Relaxed structures from a DFT study of one Rh atom on free-standing monolayer 1T-SnS2 with one S vacancy in the upper face

They can include metastable forms and reference structures, such as a clean host or a free molecule. Learned potentials proposed many of the starting structures, and made any amorphous part.

A slab (RhS31Sn16, net moment 3 μB), relaxed in r2SCAN+rVV10:
48
Lattice="14.6204 0 0 -7.3102 12.6617 0 0 0 17" pbc="T T F"
S -5.419 11.426 6.647
S -0.196 2.347 6.879
S 3.848 2.177 6.956
S 7.357 8.23 7.04
S 9.197 5.053 7.155
S 5.476 5.182 7.216
S 3.591 8.422 7.249
S 5.449 11.663 7.212
S 7.402 2.045 7.263
S -1.888 5.312 7.319
S 1.806 5.301 7.26
S -0.048 8.461 7.335
S -1.803 11.571 7.275
S 1.858 11.575 7.35
S -3.784 8.531 7.369
Sn 1.736 1.052 7.504
S 11.213 1.97 7.529
Sn 7.264 10.405 8.121
Sn 9.146 7.091 8.481
Sn 5.543 1.059 8.646
Sn 3.597 4.145 8.677
Sn 7.308 4.137 8.685
Sn -0.025 4.219 8.682
Sn 5.404 7.296 8.665
Sn -3.69 10.7 8.749
Sn 11.031 4.124 8.821
Sn -1.853 7.408 8.847
Sn 1.802 7.379 8.766
Sn 0.006 10.541 8.82
Sn 3.683 10.52 8.775
Sn 9.265 0.998 8.865
Sn 13.139 0.989 9.147
Rh 1.431 0.63 9.934
S 5.582 9.429 10.012
S 1.718 2.951 10.072
S 5.462 3.145 10.13
S 7.368 6.343 10.081
S -6 10.94 10.067
S 7.28 0.004 10.235
S 3.701 0.162 10.163
S 9.122 3.187 10.243
S 3.627 6.236 10.183
S 0.018 6.307 10.231
S 10.829 6.353 10.2
S 1.841 9.466 10.249
S -1.771 3.311 10.336
S -1.923 9.556 10.265
S 3.752 12.535 10.353

A slab (RhS31Sn16, net moment 3 μB), relaxed in r2SCAN+rVV10:
48
Lattice="14.6204 0 0 -7.3102 12.6617 0 0 0 17" pbc="T T F"
S -5.185 11.668 6.717
S 5.266 11.697 6.704
S 7.305 8.286 6.917
S 10.997 2.143 7.219
S 7.296 2.163 7.217
S 9.158 5.309 7.248
S -3.609 8.432 7.191
S 0.028 8.425 7.234
S 3.641 8.405 7.186
S -1.747 11.65 7.172
S 1.817 11.629 7.154
S 0.05 2.122 7.254
S 1.835 5.244 7.323
S -1.796 5.271 7.296
S 5.456 5.276 7.281
S 3.529 2.052 7.418
Sn 7.36 10.669 7.408
Sn -3.616 10.613 8.542
Sn 3.664 10.565 8.54
Sn 12.856 0.988 8.571
Sn 9.15 1.091 8.627
Sn 9.149 7.484 8.633
Sn 5.492 1.085 8.701
Sn 10.986 4.243 8.733
Sn 7.319 4.269 8.694
Sn -1.802 7.396 8.723
Sn 1.827 7.379 8.735
Sn 5.486 7.453 8.659
Sn 0.023 10.561 8.664
Sn 0.013 4.18 8.788
Sn 3.639 4.185 8.806
Sn 1.683 0.864 8.979
Rh 7.306 11.407 9.761
S -5.604 9.813 9.941
S 5.605 9.742 9.961
S 3.71 12.643 10.045
S 7.385 0.025 10.118
S 9.143 3.19 10.147
S 7.334 6.48 10.104
S -1.832 9.532 10.104
S 1.88 9.542 10.107
S 12.792 3.089 10.172
S 5.541 3.2 10.204
S 0.005 6.339 10.211
S -3.687 6.412 10.164
S 3.696 6.399 10.189
S -3.492 12.585 10.18
S 1.806 3.139 10.296

A slab (RhS31Sn16, net moment 3 μB), relaxed in r2SCAN+rVV10:
48
Lattice="14.6204 0 0 -7.3102 12.6617 0 0 0 17" pbc="T T F"
S 3.833 2.262 6.832
S 7.268 8.21 6.83
S 0.071 2.573 6.887
S 5.118 11.312 6.883
S -6.575 12.237 6.853
S 7.438 2.089 6.989
S 9.22 5.175 6.989
S 5.506 5.262 7.037
S -3.599 8.507 7.029
S -1.857 11.526 7.029
Rh 13.288 0.768 7.127
S 11.234 1.956 7.083
S -1.787 5.344 7.109
S 1.788 11.538 7.107
S 1.865 5.314 7.172
S -0.01 8.447 7.179
S 3.64 8.387 7.171
Sn 1.949 1.364 8.086
Sn 7.102 10.291 8.083
Sn 5.551 1.056 8.414
Sn 9.172 7.326 8.413
Sn 9.27 1.027 8.481
Sn 11.056 4.12 8.482
Sn 7.375 4.183 8.452
Sn 3.718 4.267 8.538
Sn 5.474 7.308 8.537
Sn -1.83 7.375 8.595
Sn -3.523 10.475 8.603
Sn 0.008 10.559 8.595
Sn -0.007 4.301 8.669
Sn 1.843 7.377 8.664
Sn 3.582 10.517 8.665
S 3.399 0.034 9.702
Sn 13.242 0.795 9.73
S 8.98 9.701 9.701
S 5.524 3.149 9.931
S 9.183 3.139 9.931
S 7.346 6.303 9.931
S 7.302 0.009 9.972
S 1.872 3.058 9.953
S 10.953 6.334 9.972
S 5.597 9.513 9.95
S 3.731 6.287 10.1
S -0.022 6.359 10.132
S -1.842 9.505 10.105
S 1.793 9.502 10.131
S -1.827 3.31 10.17
S 3.53 12.588 10.168

A slab (RhS31Sn16, net moment 1 μB), relaxed in r2SCAN+rVV10:
48
Lattice="14.6204 0 0 -7.3102 12.6617 0 0 0 17" pbc="T T F"
Rh 14.029 0.347 6.395
S -6.005 11.914 7.197
S 3.848 2.201 7.293
S 0.171 2.314 7.268
S 7.333 8.238 7.293
S -3.649 8.341 7.347
S 5.397 11.365 7.268
S -1.733 11.66 7.347
S 5.511 5.266 7.438
S 0.001 8.447 7.445
S 7.449 2.094 7.483
S 9.226 5.172 7.483
S -1.839 5.266 7.501
S 1.848 5.303 7.483
S 3.647 8.419 7.483
S 1.835 11.63 7.5
S 11.231 1.963 7.759
Sn 1.999 1.254 8.618
Sn 7.229 10.312 8.618
Sn -3.626 10.54 8.772
Sn 5.555 1.059 8.851
Sn 7.358 4.199 8.945
Sn 3.7 4.263 8.902
Sn 5.474 7.335 8.902
Sn 9.176 7.33 8.851
Sn -1.832 7.394 8.892
Sn 1.829 7.391 8.932
Sn -0.004 10.56 8.892
Sn 9.203 1.038 9.041
Sn 11.018 4.182 9.042
Sn -0.015 4.278 9.003
Sn 3.603 10.544 9.002
Sn 12.951 0.97 9.486
S 3.55 0.076 10.201
S 9.025 9.558 10.202
S 1.865 3.111 10.336
S -1.878 9.532 10.317
S 5.554 9.499 10.336
S 5.48 3.141 10.356
S 3.683 6.321 10.41
S -3.665 6.389 10.396
S 0.004 6.395 10.413
S 7.336 6.355 10.356
S 1.779 9.47 10.412
S -0.05 12.649 10.396
S 9.159 3.159 10.482
S -1.788 3.338 10.605
S 3.53 12.55 10.605

A slab (RhS31Sn16, net moment 3 μB), relaxed in r2SCAN+rVV10:
48
Lattice="14.6204 0 0 -7.3102 12.6617 0 0 0 17" pbc="T T F"
S 0.046 2.285 6.908
S -5.301 11.568 6.892
S 10.839 2.184 6.972
S 7.307 8.288 6.959
S -1.822 5.319 7.057
S 1.883 5.323 7.12
S 9.111 5.26 7.076
S -3.613 8.425 7.051
S 0.056 8.474 7.094
S 3.696 8.46 7.127
S -1.758 11.635 7.114
S 1.863 11.636 7.126
S 5.55 11.65 7.062
S 7.26 2.103 7.168
S 5.448 5.241 7.17
S 3.495 2.022 7.289
Sn 7.559 10.396 8.149
Sn 12.78 1.342 8.186
Sn 0.031 4.269 8.508
Sn 10.955 4.284 8.521
Sn 9.187 7.346 8.514
Sn -1.791 7.408 8.526
Sn -3.597 10.557 8.498
Sn 5.414 1.043 8.649
Sn 9.127 1.059 8.607
Sn 7.278 4.205 8.605
Sn 1.855 7.415 8.588
Sn 5.479 7.382 8.607
Sn 0.037 10.564 8.586
Sn 3.708 10.585 8.577
Sn 3.608 4.171 8.652
Sn 1.552 0.899 8.773
Rh 6.62 12.243 9.564
S -1.843 3.195 9.924
S -5.471 9.475 9.907
S 11.105 0.038 9.967
S 9.169 3.188 10.023
S -3.641 6.343 10.008
S 0 6.35 10.009
S 7.345 6.354 10.02
S -1.815 9.491 10.005
S 1.865 9.521 10.043
S 5.588 9.614 9.964
S 7.328 0.002 10.075
S 1.732 3.197 10.087
S 5.469 3.16 10.108
S 3.665 6.352 10.077
S -3.677 12.563 10.082

A slab (RhS31Sn16, net moment 3 μB), relaxed in r2SCAN+rVV10:
48
Lattice="14.6204 0 0 -7.3102 12.6617 0 0 0 17" pbc="T T F"
S 5.395 11.572 6.829
S -0.151 2.245 6.917
S -5.439 11.407 6.92
S 7.296 2.136 7.147
S -1.865 5.278 7.116
S 1.865 5.262 7.115
S 5.496 5.254 7.147
S -3.673 8.41 7.118
S -0.01 8.437 7.063
S 3.676 8.401 7.075
S -1.822 11.648 7.115
S 1.802 11.648 7.074
S 10.953 2.112 7.186
S 9.12 5.269 7.154
S 7.303 8.44 7.192
S 3.619 2.092 7.253
Rh 0.107 0.06 7.791
Sn 3.709 10.584 8.415
Sn -0.007 4.193 8.52
Sn 1.823 7.4 8.531
Sn 0.009 10.543 8.531
Sn -3.682 10.561 8.521
Sn 5.524 1.058 8.625
Sn 9.106 1.054 8.601
Sn 7.313 4.224 8.646
Sn 10.951 4.247 8.624
Sn 3.676 4.258 8.625
Sn -1.822 7.39 8.551
Sn 5.465 7.363 8.602
Sn 9.152 7.364 8.625
Sn 12.631 1.127 8.737
Sn 7.296 10.38 8.752
Sn 2.013 1.164 8.936
S 0.007 6.322 9.992
S -1.832 9.509 9.993
S 1.867 9.52 9.951
S -1.826 3.217 10.114
S 5.484 3.168 10.102
S 9.139 3.16 10.093
S -3.644 6.338 10.077
S 7.305 6.338 10.093
S 3.646 6.354 10.064
S -5.434 9.471 10.12
S 5.404 9.491 10.086
S 0.014 12.645 10.064
S 3.61 12.602 10.084
S 1.821 3.283 10.171
S -3.558 12.601 10.171

A slab (RhS31Sn16, net moment 3 μB), relaxed in r2SCAN+rVV10:
48
Lattice="14.6204 0 0 -7.3102 12.6617 0 0 0 17" pbc="T T F"
S -0.179 2.334 6.717
S -5.43 11.372 6.703
S 3.813 2.181 6.917
S 9.122 5.235 7.218
S -1.882 5.321 7.172
S 1.835 5.318 7.193
S 5.466 5.275 7.25
S -3.646 8.419 7.153
S 0.023 8.472 7.235
S 7.288 8.451 7.22
S -1.766 11.61 7.185
S 7.346 2.085 7.281
S 3.666 8.47 7.298
S 1.874 11.626 7.324
S 5.47 11.642 7.255
Sn 1.723 1.036 7.409
S 11.102 2.028 7.419
Sn -0.05 4.222 8.544
Sn -3.648 10.55 8.539
Sn 3.587 4.18 8.635
Sn 9.124 7.377 8.626
Sn 7.359 10.637 8.573
Sn 5.445 1.022 8.659
Sn 7.286 4.202 8.695
Sn 10.958 4.212 8.702
Sn -1.825 7.399 8.664
Sn 1.829 7.402 8.725
Sn 5.475 7.391 8.735
Sn 0.029 10.552 8.736
Sn 9.199 1.057 8.806
Sn 3.706 10.582 8.791
Sn 13.055 1.022 8.981
Rh 1.111 0.622 9.762
S 1.636 2.9 9.943
S -5.47 9.551 10.044
S -3.907 12.643 9.96
S 5.364 3.108 10.105
S -0.007 6.307 10.106
S 7.309 6.322 10.147
S 10.929 6.382 10.118
S -1.871 9.517 10.107
S 7.253 -0.001 10.19
S 9.101 3.197 10.204
S -1.821 3.343 10.181
S 3.623 6.261 10.166
S 1.84 9.495 10.213
S 5.572 9.532 10.174
S 3.711 12.654 10.297

A slab (RhS31Sn16, net moment 3 μB), relaxed in r2SCAN+rVV10:
48
Lattice="14.6204 0 0 -7.3102 12.6617 0 0 0 17" pbc="T T F"
S -5.418 11.428 6.615
S -0.18 2.326 6.909
S 3.821 2.178 6.978
S 7.258 8.187 7.082
S 5.437 11.69 7.244
S 7.441 2.102 7.341
S 5.467 5.194 7.3
S 1.806 5.282 7.298
S 3.601 8.417 7.31
S -1.768 11.588 7.287
S 9.186 5.23 7.424
S -1.894 5.32 7.388
S -0.057 8.448 7.393
S -3.682 8.514 7.429
S 1.86 11.604 7.401
Sn 1.742 1.022 7.51
S 11.161 2.017 7.587
Sn 7.251 10.373 8.081
Sn 5.549 1.063 8.665
Sn 3.59 4.144 8.721
Sn -0.028 4.212 8.726
Sn 5.417 7.299 8.737
Sn -3.663 10.663 8.719
Sn 7.31 4.18 8.814
Sn 1.803 7.375 8.811
Sn 3.684 10.521 8.819
Sn 9.261 1.02 8.919
Sn 11.005 4.165 8.927
Sn 9.115 7.28 8.886
Sn -1.856 7.397 8.908
Sn 0.013 10.537 8.859
Sn 13.153 0.979 9.165
Rh 1.43 0.601 9.929
S -5.982 10.893 10.01
S 3.691 0.116 10.143
S 1.716 2.927 10.098
S 5.588 9.444 10.051
S 5.422 3.103 10.174
S 3.611 6.228 10.225
S 7.295 0.001 10.266
S 9.115 3.143 10.349
S 7.17 6.245 10.293
S 0.015 6.301 10.272
S -1.911 9.548 10.296
S 1.84 9.478 10.296
S -1.756 3.271 10.375
S -3.624 6.297 10.385
S 3.751 12.555 10.377

A slab (RhS31Sn16, net moment 3 μB), relaxed in r2SCAN+rVV10:
48
Lattice="14.6204 0 0 -7.3102 12.6617 0 0 0 17" pbc="T T F"
S -5.081 11.587 6.549
S 7.269 8.123 6.919
S -3.619 8.38 7.221
S -1.706 11.65 7.203
S 5.501 11.68 7.197
S 7.301 2.15 7.347
S 9.158 5.219 7.35
S 0.011 8.431 7.339
S 3.62 8.463 7.349
Sn 7.624 10.451 7.343
S 1.862 11.635 7.339
S 3.494 2.071 7.436
S -0.097 2.226 7.402
S -1.849 5.265 7.434
S 1.807 5.283 7.43
S 5.426 5.283 7.391
S 11.046 2.064 7.523
Sn -3.622 10.608 8.486
Sn 9.142 7.404 8.663
Sn 5.443 1.075 8.754
Sn 7.275 4.251 8.81
Sn -1.831 7.398 8.812
Sn 5.442 7.475 8.798
Sn -0.002 10.564 8.768
Sn 3.629 10.578 8.824
Sn 1.619 0.948 8.921
Sn 9.115 1.076 8.854
Sn -0.015 4.221 8.904
Sn 3.603 4.197 8.882
Sn 10.954 4.225 8.912
Sn 1.807 7.397 8.855
Sn 12.863 1.069 9.081
Rh 7.145 11.601 9.511
S 8.894 9.844 9.747
S -1.924 9.549 10.147
S 5.581 9.737 10.116
S -3.61 12.553 10.141
S 7.259 0.014 10.237
S 7.318 6.483 10.185
S 5.47 3.175 10.284
S 9.072 3.216 10.321
S -0.024 6.36 10.326
S 3.668 6.386 10.311
S 10.885 6.44 10.27
S 1.787 9.523 10.277
S 3.542 12.636 10.344
S 1.782 3.111 10.368
S -1.854 3.232 10.451

A slab (RhS31Sn16, net moment 3 μB), relaxed in r2SCAN+rVV10:
48
Lattice="14.6204 0 0 -7.3102 12.6617 0 0 0 17" pbc="T T F"
S 5.266 11.255 6.553
S 10.704 2.286 6.916
S 0.046 2.047 7.188
S 3.624 8.3 7.203
S 1.75 11.589 7.219
Sn 12.545 0.823 7.344
S 7.244 2.106 7.348
S 1.826 5.218 7.337
S 5.512 5.249 7.345
S -1.801 5.281 7.349
S -0.024 8.421 7.338
S 9.165 5.305 7.391
S -3.647 8.439 7.427
S 7.346 8.583 7.433
S -5.346 11.619 7.397
S -1.835 11.615 7.431
S 3.566 2.049 7.52
Sn 3.68 10.478 8.488
Sn 9.145 1.026 8.661
Sn 0.028 4.216 8.824
Sn 7.346 4.221 8.808
Sn 11.053 4.199 8.799
Sn 1.831 7.367 8.767
Sn 5.511 7.396 8.754
Sn 0.001 10.532 8.81
Sn 5.484 1.047 8.91
Sn 3.676 4.215 8.851
Sn -1.818 7.384 8.856
Sn 9.133 7.429 8.881
Sn -3.659 10.549 8.901
Sn 7.308 10.775 8.915
Sn 1.796 0.973 9.077
Rh 13.772 0.663 9.515
S 11.376 0.021 9.749
S -1.677 2.945 10.114
S 1.911 9.538 10.146
S 5.359 9.497 10.141
S 9.258 3.066 10.183
S 3.684 6.352 10.236
S 7.436 -0.001 10.267
S 5.551 3.181 10.319
S 1.854 3.262 10.342
S -3.623 6.278 10.311
S 0.034 6.338 10.277
S 7.316 6.32 10.283
S -1.8 9.488 10.325
S 9.103 9.549 10.363
S -3.594 12.636 10.447

A slab (RhS31Sn16, net moment 3 μB), relaxed in r2SCAN+rVV10:
48
Lattice="14.6204 0 0 -7.3102 12.6617 0 0 0 17" pbc="T T F"
Rh 12.916 0.985 6.875
S 0.097 2.33 6.923
S 5.341 11.414 6.925
S 10.934 2.129 7.01
S 3.729 2.156 7.038
S 7.308 8.356 7.039
S -5.541 11.641 7.04
S 7.327 2.101 7.09
S -1.799 5.284 7.124
S 1.858 5.308 7.129
S 5.506 5.263 7.099
S 9.155 5.267 7.09
S -0.007 8.445 7.129
S 3.643 8.399 7.129
S -3.67 8.451 7.101
S -1.843 11.615 7.101
S 1.835 11.578 7.124
Sn 1.884 1.161 8.391
Sn 7.247 10.451 8.393
Sn 9.211 1.049 8.547
Sn 11.007 4.161 8.548
Sn -3.69 10.572 8.539
Sn 5.517 1.065 8.552
Sn 3.684 4.245 8.571
Sn 7.343 4.202 8.552
Sn 0.022 4.252 8.61
Sn 5.477 7.35 8.572
Sn -1.835 7.396 8.581
Sn 1.831 7.385 8.597
Sn 9.147 7.352 8.552
Sn 3.639 10.518 8.611
Sn -0.012 10.554 8.58
Sn 13.257 0.787 9.394
S 3.577 0.04 9.967
S 7.334 0.009 10.02
S 1.865 3.176 10.035
S 5.504 3.157 10.023
S 9.157 3.155 10.024
S 7.328 6.317 10.024
S 10.971 6.306 10.021
S -1.875 9.524 10.031
S 5.492 9.459 10.036
S 9.065 9.545 9.967
S -1.775 3.196 10.125
S 3.676 6.319 10.066
S 0.001 6.351 10.063
S 1.81 9.486 10.063
S 3.654 12.602 10.125
